Relaxed structures from a DFT study of an O vacancy near the interface of amorphous Al2O3 on amorphous InGaZn4O7

They can include metastable forms and reference structures, such as a clean host or a free molecule. Learned potentials proposed many of the starting structures, and made any amorphous part.

A periodic cell (Al52Ga11In11O154Zn44), relaxed in r2SCAN:
272
Lattice="11 0 0 0 11 0 0 0 25.5228" pbc="T T T"
Zn 0.531 1.312 0.125
Al 3.606 1.371 0.099
Zn 3.579 4.415 0.05
O 5.542 3.919 0.167
O 8.569 7.768 0.157
Al 10.691 4.606 0.313
Zn 2.241 7.022 0.41
Zn 10.524 7.936 0.433
Zn 5.092 8.639 0.38
Ga 6.643 0.506 0.475
In 7.567 5.838 0.645
O 7.008 9.739 0.562
O 3.215 8.886 0.793
Zn 8.58 2.321 1.355
O 3.01 5.634 1.429
O 6.021 7.211 1.436
O 3.933 1.944 1.747
O 10.387 1.502 1.767
O 7.813 4.019 2.043
O 6.891 1.367 2.068
O 10.885 4.51 2.097
O 0.919 7.657 2.08
In 7.763 8.479 2.108
In 5.756 3.223 2.278
Zn 4.478 6.519 2.412
Zn 1.387 5.724 2.588
O 8.722 6.639 2.56
Zn 2.412 9.013 2.647
Zn 10.795 10.892 2.827
O 9.576 9.381 2.941
Zn 10.991 2.8 3.046
O 1.751 10.83 3.113
Ga 3.132 1.141 3.237
O 4.864 4.858 3.329
Zn 10.507 7.679 3.506
O 3.807 7.947 3.617
In 8.891 4.883 3.676
O 6.979 9.602 3.653
O 4.482 0.051 3.858
Zn 6.412 0.655 3.866
O 5.871 2.533 4.329
O 1.98 5.438 4.439
Zn 5.295 8.963 4.458
In 3.372 3.668 4.598
Ga 8.68 9.997 4.597
O 10.194 3.377 4.675
O 10.308 0.164 4.798
O 0.94 8.378 4.835
Zn 5.666 5.712 4.882
O 10.005 6.288 5.019
Zn 2.622 7.288 5.057
O 7.561 5.082 5.319
Zn 1.021 10.305 5.286
O 7.727 0.374 5.436
O 6.284 7.377 5.574
Zn 4.314 0.504 5.741
In 0.401 4.824 5.734
O 8.922 8.596 5.768
Ga 8.063 6.885 5.949
Zn 9.422 1.489 5.995
O 4.592 4.543 6.065
O 2.456 0.238 6.218
In 6.496 3.236 6.19
O 5.062 9.743 6.232
In 10.752 7.907 6.578
O 1.756 3.546 6.691
O 3.247 7.713 6.832
Zn 6.651 10.761 6.945
O 5.429 1.45 7.045
Zn 1.529 1.619 7.094
O 8.242 2.493 7.168
Zn 5.327 8.134 7.27
O 0.571 6.148 7.445
O 0.756 9.492 7.424
Zn 2.829 9.582 7.424
O 10.706 1.445 7.63
O 8.72 6.892 7.744
Zn 4.658 5.075 7.934
O 6.248 4.031 8.205
Zn 2.346 6.777 8.228
Ga 1.96 3.833 8.533
O 5.563 6.72 8.537
O 6.758 9.575 8.458
Zn 4.254 1.186 8.575
Zn 9.73 2.869 8.568
Zn 0.05 10.799 8.653
Zn 7.008 2.347 8.791
O 2.578 2.121 8.902
Zn 7.281 5.615 8.864
Zn 10.233 5.721 8.944
O 3.852 10.301 8.929
O 3.113 5.115 9.126
In 8.364 8.488 9.193
O 0.385 3.996 9.435
O 8.784 4.478 9.353
O 9.517 10.137 9.714
O 2.334 7.743 9.839
O 5.699 1.394 9.935
O 8.567 2.046 10.081
Zn 5.698 10.221 10.083
O 10.403 7.161 10.239
O 1.169 10.966 10.261
O 7.506 7.06 10.44
Zn 5.5 7.263 10.39
In 2.846 9.608 10.697
Ga 8.558 0.379 10.833
In 2.146 1.698 10.985
Ga 1.053 7.273 11.04
Ga 8.423 3.688 11.108
Zn 3.457 5.11 11.216
O 4.76 8.832 11.246
O 6.599 3.913 11.339
Ga 5.411 2.48 11.382
Zn 0.406 4.404 11.389
Zn 10.787 9.999 11.426
O 7.175 10.362 11.356
O 3.706 3.19 11.519
Zn 8.962 6.945 11.75
O 3.486 0.315 11.818
O 9.604 4.95 11.845
O 4.923 6.137 11.949
O 1.692 5.784 12.033
O 1.184 8.81 12.042
O 9.771 0.43 12.203
O 0.725 2.667 12.164
O 9.393 8.648 12.65
Zn 6.463 5.312 12.763
O 8.45 2.653 12.876
Zn 4.736 7.844 12.983
Zn 7.738 9.584 13.026
O 5.635 1.633 13.121
Ga 10.179 1.997 13.137
Al 4.123 0.541 13.417
O 7.993 6.237 13.608
Zn 0.006 8.588 13.692
Zn 9.658 5.287 13.798
O 3.005 7.54 13.868
Zn 4.304 3.278 14.037
Al 1.996 6.082 14.01
Ga 7.106 2.433 14.104
Zn 1.573 2.694 14.142
O 6.336 8.329 14.104
O 2.717 4.44 14.213
O 0.211 6.674 14.219
O 3.195 1.673 14.291
O 6.179 4.083 14.323
O 4.226 9.991 14.332
O 0.206 1.255 14.417
O 10.515 3.73 14.387
O 7.206 10.648 14.6
O 1.236 9.628 14.83
Al 2.857 8.925 14.935
Al 7.57 7.321 14.967
Al 5.785 9.77 15.252
Al 0.369 0.003 15.552
O 7.798 1.903 15.751
O 9.05 7.827 15.833
O 9.712 10.427 15.946
Al 8.13 0.195 15.965
Al 5.889 4.785 16.046
O 4.342 5.708 15.996
O 1.815 6.019 15.975
Al 0.178 6.719 16.047
O 4.581 3.261 16.139
Al 10.749 3.775 16.107
Al 2.956 4.449 16.131
O 1.486 3.264 16.249
O 6.822 6.381 16.232
O 5.318 0.171 16.549
O 10.095 5.422 16.578
O 3.186 8.423 16.584
O 6.377 8.915 16.697
O 7.388 4.161 16.973
Al 9.729 8.972 16.963
O 0.903 0.536 17.061
Al 4.826 1.798 17.089
O 0.33 8.199 17.066
O 9.845 2.862 17.242
Al 3.507 6.505 17.397
Al 1.607 2.006 17.523
Al 7.951 2.537 17.52
Al 8.53 5.388 17.524
O 7.734 0.043 17.715
Al 6.415 7.474 17.793
Al 1.923 8.665 17.826
O 3.278 1.55 17.931
O 3.06 4.74 17.919
Al 6.078 10.266 17.974
O 6.154 2.344 18.19
O 5.02 6.566 18.428
O 7.779 6.621 18.565
O 2.42 7.208 18.623
O 9.471 9.445 18.659
O 2.224 10.048 18.836
O 1.085 2.952 18.919
O 8.769 1.922 19.104
Al 10.187 3.089 19.1
O 9.166 4.593 19.081
O 5.972 8.837 19.071
Al 8.933 0.158 19.234
Al 3.326 0.362 19.246
O 5.085 0.15 19.325
Al 2.501 4.194 19.473
Al 5.738 3.109 19.706
O 6.451 4.703 20.045
O 3.938 3.119 20.093
O 1.134 5.306 20.071
Al 8.184 5.64 20.142
Al 5.188 5.942 20.073
O 0.728 8.425 20.138
Al 10.002 8.517 20.051
O 10.672 0.269 20.25
Al 2.024 6.974 20.333
Al 1.18 10.159 20.413
O 9.346 7.004 20.459
O 7.746 10.811 20.547
O 3.567 5.593 20.636
Al 5.033 8.658 20.564
O 2.438 0.446 20.783
Al 6.097 0.357 20.863
O 10.527 3.046 20.943
O 3.304 8.352 20.977
O 5.908 2.086 21.14
O 5.851 7.172 21.181
Al 0.57 4.375 21.427
O 9.522 9.201 21.634
Al 10.742 1.442 21.661
O 5.288 9.996 21.66
Al 4.256 2.649 21.837
O 2.187 3.767 22.047
O 8.364 5.569 22.016
O 1.832 6.659 22.144
Al 9.031 7.314 22.182
Al 8.398 10.49 22.217
O 0.949 10.085 22.35
O 9.225 1.138 22.501
Al 3.284 5.349 22.509
Al 2.349 0.335 22.576
O 3.961 1.163 22.757
O 4.713 4.099 22.811
Al 2.973 8.085 22.752
O 1.06 1.623 22.946
O 6.825 0.336 22.982
O 10.783 4.837 22.962
O 7.63 7.962 22.99
Al 5.971 7.239 23.072
O 4.21 6.843 23.158
Al 8.955 4.599 23.325
O 10.438 7.513 23.273
O 7.549 3.402 23.376
Al 10.616 9.329 23.364
Al 5.055 10.587 23.386
Al 7.886 1.682 23.511
O 3.252 9.865 23.485
Al 0.826 6.379 23.664
Al 1.661 3.275 23.781
O 8.963 9.963 23.886
Al 6.041 4.239 23.992
O 2.276 5.099 24.09
O 5.748 8.883 24.091
O 6.539 5.903 24.196
O 1.946 7.884 24.239
Al 7.7 8.902 24.544
O 3.034 2.751 24.775
Al 2.128 9.594 25.012
O 5.027 0.435 25.093
O 0.39 3.167 25.097
O 9.075 4.75 25.108
O 0.299 9.573 25.077
O 8.015 1.481 25.229
O 0.343 6.179 25.427
O 2.173 0.337 25.511

A periodic cell (Al52Ga11In11O154Zn44, charge +1, net moment 1 μB), relaxed in r2SCAN:
272
Lattice="11 0 0 0 11 0 0 0 25.5228" pbc="T T T"
O 2.162 0.337 0.01
Al 3.595 1.376 0.064
O 5.541 3.893 0.143
O 8.464 7.744 0.097
Zn 10.379 7.899 0.093
Zn 0.558 1.373 0.19
Al 10.62 4.612 0.297
Zn 5.074 8.627 0.384
Ga 6.66 0.529 0.496
Zn 2.166 7.017 0.464
In 7.516 5.819 0.64
O 6.999 9.758 0.562
O 3.207 8.893 0.809
Zn 8.649 2.324 1.437
O 3.038 5.6 1.39
O 6.003 7.209 1.445
O 3.91 1.912 1.758
O 10.475 1.566 1.865
O 6.889 1.378 2.115
O 7.787 4.02 2.064
O 10.709 4.508 2.064
In 7.801 8.479 2.064
In 5.772 3.232 2.229
O 1.105 7.428 2.225
Zn 4.465 6.486 2.382
O 8.711 6.648 2.537
Zn 1.424 5.5 2.566
Zn 2.392 8.877 2.651
Zn 10.818 10.899 2.828
O 9.643 9.356 2.881
Ga 3.227 0.818 3.061
Zn 0.201 2.902 3.123
O 1.773 10.714 3.054
O 4.857 4.828 3.325
Zn 10.545 7.622 3.392
In 8.968 4.898 3.649
O 3.882 7.918 3.649
O 7.043 9.589 3.623
Zn 6.442 0.649 3.897
O 1.716 4.108 3.939
O 4.564 10.935 3.883
O 5.718 2.539 4.371
Zn 5.415 8.944 4.472
Ga 8.719 9.954 4.556
O 10.056 3.228 4.722
In 3.634 3.465 4.651
O 10.301 0.108 4.796
Zn 5.676 5.717 4.836
O 10.4 6.124 4.803
O 1.007 8.395 4.861
Zn 2.811 7.816 5.204
O 7.612 5.162 5.309
O 7.755 0.355 5.405
O 8.966 8.398 5.54
Zn 0.897 10.269 5.463
O 6.157 7.375 5.636
In 0.463 4.564 5.686
Zn 4.252 0.412 5.783
Zn 9.424 1.563 5.895
Ga 7.896 6.932 6.026
O 4.63 4.592 6.087
In 6.509 3.255 6.236
O 5.161 9.76 6.225
O 2.418 0.14 6.313
In 10.744 7.71 6.477
O 1.898 3.482 6.72
O 5.392 1.461 7.022
O 3.256 7.801 7.003
Zn 6.69 10.824 6.963
Zn 1.57 1.583 7.188
O 8.204 2.434 7.187
O 0.603 6.007 7.399
Zn 5.3 8.253 7.407
O 0.591 9.399 7.428
O 10.709 1.442 7.595
O 8.753 6.931 7.712
Zn 2.613 9.575 7.683
Zn 4.688 5.124 7.961
O 6.26 4.045 8.232
Zn 2.293 6.714 8.255
O 6.801 9.593 8.469
Zn 4.286 1.163 8.595
Zn 9.733 2.836 8.566
Ga 2.011 3.815 8.567
O 5.604 6.748 8.561
Zn 10.983 10.794 8.649
Zn 7.019 2.359 8.837
O 2.612 2.098 8.941
Zn 7.301 5.609 8.926
Zn 10.283 5.676 8.951
O 3.878 10.281 8.972
O 3.141 5.121 9.15
In 8.411 8.483 9.22
O 8.814 4.462 9.338
O 0.422 3.963 9.448
O 2.281 7.801 9.795
O 9.508 10.152 9.758
O 5.717 1.39 9.954
O 8.59 2.045 10.097
Zn 5.727 10.212 10.118
O 10.399 7.152 10.211
O 1.184 10.949 10.223
O 7.532 7.051 10.448
Zn 5.525 7.252 10.426
In 2.866 9.598 10.765
Ga 8.56 0.392 10.885
In 2.14 1.683 11.007
Ga 1.042 7.288 11.031
Ga 8.445 3.682 11.125
O 6.616 3.919 11.327
Zn 3.465 5.101 11.264
O 4.777 8.82 11.271
Ga 5.42 2.487 11.397
Zn 0.429 4.4 11.404
Zn 10.809 10.021 11.438
O 7.177 10.377 11.4
O 3.712 3.183 11.526
O 3.479 0.315 11.849
O 9.623 4.949 11.845
Zn 8.979 6.939 11.77
O 1.697 5.804 12.019
O 4.939 6.131 11.97
O 1.189 8.813 12.051
O 9.798 0.442 12.228
O 0.737 2.667 12.182
O 9.408 8.65 12.643
Zn 6.482 5.302 12.776
O 8.449 2.647 12.876
Zn 4.753 7.831 13.018
O 5.644 1.637 13.127
Zn 7.754 9.573 13.053
Ga 10.187 2.014 13.171
Al 4.138 0.547 13.441
O 8.007 6.241 13.611
Zn 0.008 8.595 13.707
Zn 9.671 5.292 13.808
O 3.007 7.548 13.869
Al 1.999 6.093 14.025
Ga 7.112 2.433 14.117
Zn 4.312 3.288 14.056
O 6.351 8.328 14.115
Zn 1.591 2.688 14.163
O 2.717 4.447 14.211
O 0.212 6.675 14.218
O 3.216 1.677 14.319
O 6.187 4.085 14.331
O 4.237 9.989 14.336
O 0.225 1.258 14.432
O 10.5 3.719 14.392
O 7.213 10.651 14.608
O 1.241 9.633 14.838
Al 2.863 8.931 14.941
Al 7.582 7.319 14.978
Al 5.794 9.774 15.259
Al 0.374 0.006 15.568
O 7.804 1.907 15.758
O 9.065 7.83 15.832
Al 8.136 0.2 15.975
O 4.345 5.719 15.993
O 1.815 6.029 15.976
O 9.715 10.429 15.952
O 4.586 3.273 16.148
Al 10.742 3.775 16.113
Al 2.956 4.46 16.137
Al 5.89 4.789 16.058
Al 0.173 6.725 16.052
O 6.838 6.38 16.242
O 1.484 3.275 16.252
O 5.322 0.176 16.546
O 10.09 5.423 16.573
O 3.192 8.427 16.587
O 6.383 8.917 16.702
O 7.384 4.161 16.983
Al 9.732 8.976 16.971
O 0.898 0.544 17.078
Al 4.825 1.803 17.09
O 0.333 8.204 17.071
O 9.842 2.861 17.249
Al 3.511 6.518 17.396
Al 1.602 2.018 17.53
Al 7.946 2.538 17.53
Al 8.523 5.395 17.524
O 7.734 0.05 17.722
Al 6.419 7.483 17.804
Al 1.926 8.671 17.827
O 3.275 1.561 17.926
O 3.061 4.752 17.921
Al 6.078 10.268 17.971
O 6.15 2.343 18.197
O 5.024 6.571 18.424
O 7.784 6.633 18.573
O 2.427 7.219 18.625
O 9.465 9.449 18.666
O 2.224 10.056 18.834
O 1.081 2.963 18.926
O 8.761 1.929 19.114
Al 10.179 3.095 19.102
O 9.164 4.603 19.082
O 5.972 8.845 19.078
Al 8.933 0.165 19.24
Al 3.322 0.373 19.237
O 5.078 0.151 19.31
Al 2.496 4.207 19.474
Al 5.733 3.113 19.71
O 6.445 4.708 20.047
O 3.933 3.125 20.093
O 1.126 5.323 20.064
Al 8.179 5.65 20.141
Al 5.179 5.946 20.068
O 0.727 8.436 20.135
Al 10.002 8.522 20.055
O 10.671 0.278 20.25
Al 2.017 6.988 20.329
Al 1.184 10.171 20.403
O 9.35 7.01 20.476
O 3.557 5.599 20.632
Al 5.025 8.669 20.569
O 7.741 10.818 20.557
Al 6.086 0.359 20.829
O 2.447 0.458 20.781
O 10.508 3.055 20.947
O 3.299 8.367 20.986
O 5.892 2.077 21.141
O 5.835 7.176 21.176
Al 0.555 4.387 21.411
O 9.53 9.215 21.645
Al 10.734 1.451 21.66
O 5.29 10.016 21.665
Al 4.244 2.641 21.832
O 2.169 3.775 22.033
O 8.336 5.582 22.016
O 1.816 6.677 22.138
Al 9.012 7.322 22.19
Al 8.38 10.495 22.225
O 0.957 10.091 22.335
O 9.23 1.13 22.52
Al 3.271 5.351 22.492
Al 2.345 0.34 22.573
O 3.95 1.171 22.785
O 4.694 4.09 22.81
Al 2.964 8.089 22.76
O 1.057 1.629 22.937
O 10.768 4.855 22.947
O 6.834 0.331 23.043
O 7.597 7.991 22.956
Al 5.952 7.231 23.058
O 4.195 6.837 23.151
Al 8.94 4.593 23.299
O 10.419 7.529 23.31
Al 10.606 9.367 23.318
O 7.548 3.383 23.363
Al 5.053 10.604 23.392
O 3.242 9.871 23.5
Al 7.91 1.671 23.558
Al 0.837 6.369 23.655
Al 1.631 3.279 23.765
O 8.951 9.956 23.893
Al 6.043 4.226 23.962
O 2.253 5.098 24.071
O 5.724 8.884 24.097
O 6.508 5.896 24.182
O 1.95 7.867 24.26
Al 7.634 8.931 24.512
O 2.992 2.76 24.786
Al 2.118 9.585 25.02
O 5.036 0.458 25.114
O 0.354 3.187 25.081
O 9.028 4.779 25.073
O 0.287 9.56 25.052
O 8.047 1.512 25.289
O 0.313 6.18 25.422
Zn 3.588 4.439 25.502

A periodic cell (Al52Ga11In11O154Zn44, charge +2), relaxed in r2SCAN:
272
Lattice="11 0 0 0 11 0 0 0 25.5228" pbc="T T T"
Al 3.594 1.407 0.003
Zn 10.352 7.904 0.049
O 2.179 0.338 0.091
Zn 0.535 1.354 0.144
O 8.443 7.739 0.1
O 5.507 3.863 0.154
Al 10.601 4.599 0.299
Zn 5.048 8.626 0.389
Ga 6.654 0.529 0.501
Zn 2.127 6.983 0.486
In 7.5 5.811 0.645
O 6.987 9.762 0.573
O 3.197 8.925 0.891
Zn 8.625 2.34 1.44
O 3.034 5.574 1.408
O 5.992 7.207 1.441
O 3.849 1.878 1.745
O 10.445 1.534 1.835
O 6.835 1.385 2.135
O 7.746 3.998 2.104
O 10.7 4.459 2.071
In 7.788 8.464 2.056
In 5.713 3.216 2.243
O 1.07 7.321 2.249
Zn 4.461 6.488 2.366
O 8.688 6.622 2.54
Zn 1.416 5.406 2.563
Ga 3.275 0.438 2.673
Zn 2.308 8.729 2.742
Zn 10.776 10.862 2.768
O 9.633 9.321 2.857
O 1.723 10.621 3.04
Zn 0.152 2.83 3.117
O 4.891 4.86 3.348
Zn 10.495 7.579 3.379
O 7.043 9.569 3.621
In 8.969 4.879 3.656
O 3.89 7.862 3.686
O 4.534 10.865 3.798
Zn 6.409 0.586 3.867
O 1.75 3.958 3.916
O 5.434 2.49 4.419
Zn 5.42 8.916 4.477
Ga 8.72 9.946 4.541
O 10.07 3.208 4.73
In 3.634 3.659 4.728
O 10.294 0.101 4.762
Zn 5.748 5.776 4.829
O 10.444 6.084 4.775
O 1.066 8.39 4.839
O 7.636 5.156 5.328
Zn 2.854 7.801 5.265
O 7.733 0.367 5.36
Zn 0.927 10.285 5.399
O 9.024 8.37 5.476
Zn 4.275 0.45 5.704
In 0.471 4.536 5.691
O 6.219 7.41 5.669
Zn 9.422 1.55 5.888
O 4.7 4.696 6.126
Ga 7.948 6.936 6.053
O 2.436 0.219 6.213
O 5.148 9.79 6.194
In 6.471 3.251 6.264
In 10.792 7.73 6.47
O 2.002 3.502 6.662
Zn 6.684 10.848 6.95
O 5.383 1.468 7.011
O 3.306 7.825 7.048
Zn 1.588 1.592 7.191
O 8.187 2.42 7.167
O 0.646 6.009 7.366
Zn 5.344 8.299 7.428
O 0.645 9.447 7.377
O 10.722 1.472 7.563
Zn 2.655 9.632 7.634
O 8.849 6.982 7.705
Zn 4.723 5.172 8.017
O 6.259 4.038 8.261
Zn 2.306 6.738 8.271
O 6.809 9.599 8.44
Ga 2.049 3.832 8.546
Zn 4.302 1.181 8.601
Zn 9.747 2.851 8.555
O 5.663 6.776 8.576
Zn 0.01 10.809 8.628
O 2.618 2.108 8.914
Zn 7.042 2.363 8.855
Zn 10.296 5.702 8.938
Zn 7.303 5.596 8.986
O 3.892 10.298 8.953
O 3.155 5.141 9.151
In 8.421 8.502 9.239
O 8.834 4.469 9.324
O 0.444 3.98 9.399
O 9.535 10.171 9.726
O 2.293 7.809 9.81
O 5.734 1.389 9.957
O 8.614 2.054 10.09
Zn 5.738 10.229 10.12
O 10.42 7.161 10.213
O 1.2 10.966 10.204
Zn 5.55 7.274 10.445
O 7.558 7.057 10.456
In 2.877 9.61 10.752
Ga 8.587 0.396 10.872
In 2.15 1.695 11.002
Ga 1.056 7.299 11.048
Ga 8.461 3.682 11.134
O 6.63 3.932 11.316
Zn 3.473 5.112 11.29
O 4.79 8.841 11.269
Ga 5.429 2.499 11.397
Zn 0.442 4.408 11.376
Zn 10.83 10.036 11.434
O 7.223 10.339 11.36
O 3.719 3.191 11.487
O 3.495 0.326 11.833
O 9.639 4.952 11.836
Zn 9.003 6.946 11.781
O 1.703 5.806 12.019
O 4.955 6.143 11.972
O 1.206 8.833 12.053
O 9.815 0.454 12.216
O 0.741 2.681 12.165
O 9.426 8.664 12.636
Zn 6.492 5.307 12.783
O 8.455 2.647 12.872
Zn 4.756 7.843 13.024
O 5.656 1.639 13.116
Zn 7.766 9.578 13.053
Ga 10.199 2.024 13.169
Al 4.146 0.55 13.431
O 8.021 6.244 13.609
Zn 0.018 8.607 13.71
Zn 9.686 5.294 13.804
O 3.01 7.552 13.87
Al 2.001 6.097 14.035
Ga 7.118 2.436 14.117
Zn 4.321 3.291 14.081
O 6.363 8.329 14.114
Zn 1.597 2.697 14.166
O 2.724 4.452 14.212
O 0.214 6.682 14.213
O 3.224 1.685 14.302
O 6.192 4.088 14.334
O 4.242 9.991 14.328
O 0.242 1.255 14.419
O 10.503 3.715 14.391
O 7.218 10.655 14.604
O 1.246 9.637 14.847
Al 2.867 8.935 14.944
Al 7.592 7.319 14.98
Al 5.798 9.776 15.257
Al 0.377 0.014 15.57
O 7.802 1.91 15.761
O 9.076 7.833 15.832
Al 8.136 0.203 15.976
O 4.346 5.725 16.002
O 1.807 6.033 15.975
O 9.717 10.436 15.955
Al 10.739 3.779 16.115
Al 2.952 4.47 16.145
Al 5.89 4.793 16.066
Al 0.162 6.733 16.05
O 4.586 3.278 16.157
O 6.849 6.381 16.248
O 1.482 3.283 16.255
O 5.321 0.179 16.542
O 10.082 5.425 16.57
O 3.196 8.43 16.59
O 6.379 8.916 16.703
O 7.376 4.161 16.994
Al 9.735 8.984 16.974
O 0.893 0.556 17.081
Al 4.824 1.804 17.095
O 0.333 8.207 17.076
O 9.838 2.865 17.252
Al 3.515 6.525 17.407
Al 1.597 2.029 17.535
Al 7.941 2.54 17.535
Al 8.516 5.399 17.525
O 7.729 0.049 17.724
Al 6.42 7.485 17.811
Al 1.926 8.674 17.824
O 3.27 1.57 17.93
O 3.056 4.761 17.929
Al 6.071 10.265 17.965
O 6.145 2.342 18.21
O 5.026 6.571 18.433
O 7.782 6.636 18.584
O 2.434 7.232 18.637
O 9.461 9.449 18.673
O 2.212 10.06 18.836
O 1.074 2.973 18.934
O 8.758 1.928 19.117
Al 10.172 3.097 19.101
O 9.159 4.605 19.087
O 5.968 8.849 19.086
Al 8.926 0.164 19.241
Al 3.31 0.376 19.233
O 5.065 0.148 19.302
Al 2.485 4.216 19.479
Al 5.724 3.115 19.72
O 3.922 3.132 20.107
O 6.438 4.708 20.064
O 1.118 5.338 20.071
Al 8.173 5.649 20.146
Al 5.173 5.947 20.077
O 0.719 8.438 20.144
Al 9.995 8.52 20.061
O 10.665 0.277 20.262
Al 2.008 7.002 20.338
Al 1.179 10.172 20.403
O 9.347 7.007 20.493
O 3.548 5.607 20.645
Al 5.017 8.673 20.577
O 7.735 10.823 20.567
Al 6.074 0.355 20.805
O 2.447 0.46 20.786
O 10.494 3.059 20.954
O 3.291 8.378 21.008
O 5.874 2.065 21.15
O 5.822 7.179 21.189
Al 0.532 4.398 21.406
Al 10.719 1.454 21.662
O 9.521 9.214 21.656
O 5.282 10.028 21.67
Al 4.232 2.635 21.839
O 2.141 3.784 22.038
O 8.322 5.584 22.032
O 1.803 6.696 22.156
Al 9.001 7.324 22.202
Al 8.368 10.496 22.234
O 0.962 10.08 22.337
O 9.222 1.128 22.535
Al 3.256 5.355 22.493
Al 2.336 0.332 22.571
O 3.932 1.176 22.819
O 4.673 4.084 22.824
Al 2.953 8.093 22.781
O 1.042 1.616 22.953
O 10.754 4.856 22.957
O 7.584 7.986 22.972
O 6.831 0.318 23.08
Al 5.939 7.223 23.067
O 4.181 6.834 23.168
Al 8.923 4.587 23.306
O 10.411 7.538 23.332
Al 10.602 9.379 23.313
O 7.532 3.375 23.375
Al 5.052 10.603 23.397
O 3.231 9.877 23.533
Al 7.902 1.666 23.572
Al 0.824 6.367 23.663
Al 1.593 3.29 23.752
O 8.948 9.952 23.906
Al 6.026 4.213 23.97
O 2.231 5.109 24.077
O 5.708 8.882 24.11
O 6.486 5.883 24.202
O 1.957 7.865 24.307
Al 7.618 8.937 24.517
O 2.954 2.783 24.773
O 5.03 0.462 25.125
O 0.324 3.177 25.074
O 9.004 4.76 25.09
O 0.289 9.583 25.058
Al 2.121 9.584 25.059
O 8.035 1.518 25.309
O 0.285 6.171 25.428
Zn 3.574 4.46 25.472
